Relaxed structures from a DFT study of a free-standing (110) film of 4 cation layers cut from polar orthorhombic (Pmn21) HfO2; indexed on a 3.4 × 5.1 × 3.8 Å cell, bare

They can include metastable forms, forms that only their symmetry keeps from distorting, and reference structures, such as a clean host or a free molecule. Many lattices were held, and may come from another functional. Learned potentials proposed many of the starting structures, and made any amorphous part.

A film (16 Hf and 32 O atoms), relaxed in r2SCAN+rVV10:
48
Lattice="7.2299 0 0 3.2622 6.4521 0 0 0 24.3" pbc="T T F"
O 3.659 0.763 7.019
O 8.905 3.989 7.019
O 7.248 0.04 7.307
O 5.264 3.266 7.307
Hf 5.459 1.145 7.857
Hf 3.475 4.371 7.857
Hf 1.875 0.986 7.992
Hf 7.121 4.212 7.992
O 7.441 2.268 8.497
O 5.457 5.494 8.497
O 3.034 2.536 8.834
O 8.28 5.762 8.834
O 5.339 1.695 9.819
O 3.355 4.921 9.819
O 1.613 0.896 10.159
O 6.859 4.122 10.159
Hf 7.187 2.074 10.684
Hf 5.203 5.3 10.684
Hf 3.47 2.048 10.772
Hf 8.716 5.274 10.772
O 3.774 0.028 11.291
O 1.79 3.254 11.291
O 6.649 0.266 11.636
O 4.665 3.492 11.636
O 6.946 2.671 12.665
O 4.962 5.897 12.665
O 3.21 1.904 13.01
O 8.456 5.131 13.01
Hf 8.775 3.087 13.529
Hf 6.791 6.313 13.529
Hf 5.09 3.008 13.617
Hf 10.336 6.234 13.617
O 5.394 0.998 14.142
O 3.41 4.224 14.142
O 1.016 1.259 14.481
O 6.262 4.486 14.481
O 3.289 0.47 15.467
O 8.535 3.696 15.467
O 4.803 2.868 15.804
O 10.049 6.094 15.804
Hf 5.196 0.805 16.309
Hf 3.212 4.032 16.309
Hf 1.453 0.904 16.444
Hf 6.699 4.13 16.444
O 6.879 2.035 16.994
O 4.895 5.261 16.994
O 2.607 2.338 17.281
O 7.853 5.564 17.281

A film (16 Hf and 32 O atoms), relaxed in r2SCAN+rVV10:
48
Lattice="7.2299 0 0 3.2622 6.4521 0 0 0 24.4" pbc="T T F"
O 3.507 0.696 6.992
O 8.905 3.896 7.25
O 3.445 6.365 7.274
O 5.246 3.337 7.367
Hf 3.485 4.455 7.912
Hf 1.79 0.925 8.06
Hf 5.047 1.346 8.077
Hf 7.103 4.194 8.141
O 7.351 2.208 8.616
O 5.479 5.491 8.687
O 3.273 2.314 8.875
O 8.232 5.834 8.928
O 3.319 4.857 9.887
O 5.323 1.707 10.088
O 1.608 0.904 10.276
O 6.855 4.114 10.287
Hf 7.196 2.055 10.803
Hf 5.168 5.297 10.817
Hf 3.449 2.028 10.936
Hf 8.702 5.282 10.867
O 3.754 0.01 11.431
O 1.78 3.253 11.382
O 6.691 0.206 11.74
O 4.605 3.536 11.794
O 6.929 2.651 12.779
O 4.963 5.912 12.811
O 3.192 1.897 13.143
O 8.453 5.119 13.121
Hf 5.079 3.003 13.745
Hf 8.754 3.085 13.656
Hf 10.332 6.222 13.739
Hf 6.791 6.297 13.658
O 5.383 0.986 14.258
O 3.4 4.218 14.276
O 0.992 1.264 14.615
O 6.265 4.468 14.604
O 3.278 0.459 15.593
O 8.527 3.695 15.59
O 4.793 2.858 15.926
O 10.04 6.089 15.933
Hf 5.186 0.797 16.433
Hf 3.203 4.025 16.434
Hf 1.442 0.897 16.568
Hf 6.69 4.122 16.572
O 6.867 2.03 17.123
O 4.887 5.25 17.117
O 2.594 2.332 17.404
O 7.844 5.557 17.408

A film (16 Hf and 32 O atoms), relaxed in r2SCAN+rVV10:
48
Lattice="7.2299 0 0 3.2622 6.4521 0 0 0 24.6" pbc="T T F"
O 3.513 0.704 7.014
O 8.912 3.9 7.273
O 3.458 6.37 7.284
O 5.253 3.341 7.391
Hf 3.491 4.464 7.932
Hf 1.797 0.928 8.085
Hf 5.051 1.352 8.098
Hf 7.109 4.196 8.163
O 7.357 2.208 8.64
O 5.487 5.497 8.708
O 3.284 2.319 8.901
O 8.235 5.837 8.949
O 3.321 4.884 9.901
O 5.332 1.686 10.116
O 1.617 0.908 10.312
O 6.861 4.118 10.3
Hf 7.199 2.061 10.825
Hf 5.176 5.294 10.844
Hf 8.708 5.301 10.887
Hf 3.457 2.019 10.959
O 1.79 3.267 11.401
O 3.761 0.004 11.471
O 6.714 0.21 11.779
O 4.587 3.537 11.796
O 6.91 2.727 12.77
O 4.995 5.839 12.861
O 3.211 1.903 13.156
O 8.455 5.128 13.184
Hf 8.777 3.095 13.643
Hf 6.786 6.311 13.717
Hf 5.094 3.033 13.765
Hf 10.341 6.202 13.773
O 5.39 0.986 14.285
O 3.392 4.224 14.313
O 0.98 1.284 14.494
O 6.339 4.467 14.692
O 3.231 0.529 15.653
O 8.617 3.375 15.702
O 4.783 2.835 15.891
O 10.136 6.141 15.969
Hf 5.21 0.803 16.436
Hf 1.444 1.355 16.499
Hf 3.294 4.07 16.522
Hf 6.61 4.149 16.673
O 6.81 2.075 17.215
O 4.924 5.039 17.313
O 7.926 5.513 17.329
O 2.72 2.434 17.586
